Relaxed structures: Ti2NbZn

One point defect at a time was put into Ti2NbZn: Ti vacancy; Ti-on-Zn antisite; N interstitial. The perfect cell has 36 atoms. Its lattice was held, and the atoms relaxed.

Ti2NbZn (I4/mmm), relaxed in PBEsol:
{"group": "I4/mmm", "cell": {"a": 3.934, "c": 8.213}, "sites": [["Nb", "2a", 0, 0, 0], ["Ti", "4d", 0, 0.5, 0.25], ["Zn", "2b", 0, 0, 0.5]]}

Ti2NbZn (I4/mmm), relaxed in r2SCAN+rVV10+SOC:
{"group": "I4/mmm", "cell": {"a": 3.953, "c": 8.295}, "sites": [["Nb", "2a", 0, 0, 0], ["Ti", "4d", 0, 0.5, 0.25], ["Zn", "2b", 0, 0, 0.5]]}

A neutral Ti vacancy in Ti2NbZn (I4/mmm), 36-atom cell, relaxed in r2SCAN:
{"group": "I-4m2", "cell": {"a": 11.897, "c": 8.322}, "sites": [["Nb", "2c", 0, 0.5, 0.25], ["Nb", "8h", 0.1685, 0.3315, 0.75], ["Nb", "8i", 0, 0.1666, 0.2585], ["Ti", "2b", 0, 0, 0.5], ["Ti", "8g", 0.1458, 0.1458, 0], ["Ti", "8g", 0.177, 0.177, 0.5], ["Ti", "8i", 0, 0.3297, 0.0016], ["Ti", "8i", 0, 0.3365, 0.5004], ["Zn", "2d", 0, 0.5, 0.75], ["Zn", "8h", 0.1667, 0.3333, 0.25], ["Zn", "8i", 0, 0.168, 0.7344]]}

A neutral Ti vacancy in Ti2NbZn (I4/mmm), 36-atom cell, relaxed in PBEsol:
{"group": "I-4m2", "cell": {"a": 11.803, "c": 8.213}, "sites": [["Nb", "2c", 0, 0.5, 0.25], ["Nb", "8h", 0.1687, 0.3313, 0.75], ["Nb", "8i", 0, 0.1658, 0.2579], ["Ti", "2b", 0, 0, 0.5], ["Ti", "8g", 0.1452, 0.1452, 0], ["Ti", "8g", 0.1772, 0.1772, 0.5], ["Ti", "8i", 0, 0.3298, 0.0012], ["Ti", "8i", 0, 0.3363, 0.5008], ["Zn", "2d", 0, 0.5, 0.75], ["Zn", "8h", 0.1666, 0.3334, 0.25], ["Zn", "8i", 0, 0.1682, 0.7348]]}

A neutral Ti-on-Zn antisite in Ti2NbZn (I4/mmm), 36-atom cell, relaxed in r2SCAN:
{"group": "I4/mmm", "cell": {"a": 11.897, "c": 8.322}, "sites": [["Nb", "2a", 0, 0, 0], ["Nb", "8h", 0.1643, 0.1643, 0.5], ["Nb", "8i", 0, 0.3354, 0], ["Ti", "2b", 0, 0, 0.5], ["Ti", "4d", 0, 0.5, 0.25], ["Ti", "16k", 0.1661, 0.3339, 0.25], ["Ti", "16n", 0, 0.1704, 0.2466], ["Zn", "8h", 0.1679, 0.1679, 0], ["Zn", "8j", 0, 0.3331, 0.5]]}

A neutral Ti-on-Zn antisite in Ti2NbZn (I4/mmm), 36-atom cell, relaxed in PBEsol:
{"group": "I4/mmm", "cell": {"a": 11.803, "c": 8.213}, "sites": [["Nb", "2a", 0, 0, 0], ["Nb", "8h", 0.1639, 0.1639, 0.5], ["Nb", "8i", 0, 0.3357, 0], ["Ti", "2b", 0, 0, 0.5], ["Ti", "4d", 0, 0.5, 0.25], ["Ti", "16k", 0.1662, 0.3338, 0.25], ["Ti", "16n", 0, 0.1705, 0.2458], ["Zn", "8h", 0.1681, 0.1681, 0], ["Zn", "8j", 0, 0.333, 0.5]]}

A neutral N interstitial in Ti2NbZn (I4/mmm), 36-atom cell, relaxed in r2SCAN:
{"group": "I4mm", "cell": {"a": 11.897, "c": 8.322}, "sites": [["N", "2a", 0, 0, 0.4309], ["Nb", "2a", 0, 0, 0.6851], ["Nb", "8c", 0.1697, 0.1697, 0.1664], ["Nb", "8d", 0, 0.3319, 0.6671], ["Ti", "4b", 0, 0.5, 0.4169], ["Ti", "8d", 0, 0.1679, 0.92], ["Ti", "8d", 0, 0.168, 0.4063], ["Ti", "16e", 0.1663, 0.3332, 0.9174], ["Zn", "2a", 0, 0, 0.1548], ["Zn", "8c", 0.1649, 0.1649, 0.6668], ["Zn", "8d", 0, 0.3354, 0.1667]]}

A neutral N interstitial in Ti2NbZn (I4/mmm), 36-atom cell, relaxed in PBEsol:
{"group": "I4mm", "cell": {"a": 11.803, "c": 8.213}, "sites": [["N", "2a", 0, 0, 0.4256], ["Nb", "2a", 0, 0, 0.6827], ["Nb", "8c", 0.171, 0.171, 0.1665], ["Nb", "8d", 0, 0.3317, 0.6668], ["Ti", "4b", 0, 0.5, 0.4168], ["Ti", "8d", 0, 0.1673, 0.9213], ["Ti", "8d", 0, 0.1689, 0.4065], ["Ti", "16e", 0.1656, 0.3325, 0.9176], ["Zn", "2a", 0, 0, 0.157], ["Zn", "8c", 0.1643, 0.1643, 0.666], ["Zn", "8d", 0, 0.3354, 0.1671]]}

A neutral N interstitial in Ti2NbZn (I4/mmm), 36-atom cell, relaxed in r2SCAN+rVV10+SOC:
{"group": "I4mm", "cell": {"a": 11.86, "c": 8.295}, "sites": [["N", "2a", 0, 0, 0.4301], ["Nb", "2a", 0, 0, 0.6849], ["Nb", "8c", 0.1697, 0.1697, 0.1666], ["Nb", "8d", 0, 0.3319, 0.6671], ["Ti", "4b", 0, 0.5, 0.4168], ["Ti", "8d", 0, 0.168, 0.9201], ["Ti", "8d", 0, 0.1684, 0.4065], ["Ti", "16e", 0.1662, 0.3331, 0.9174], ["Zn", "2a", 0, 0, 0.155], ["Zn", "8c", 0.1648, 0.1648, 0.6666], ["Zn", "8d", 0, 0.3353, 0.1667]]}
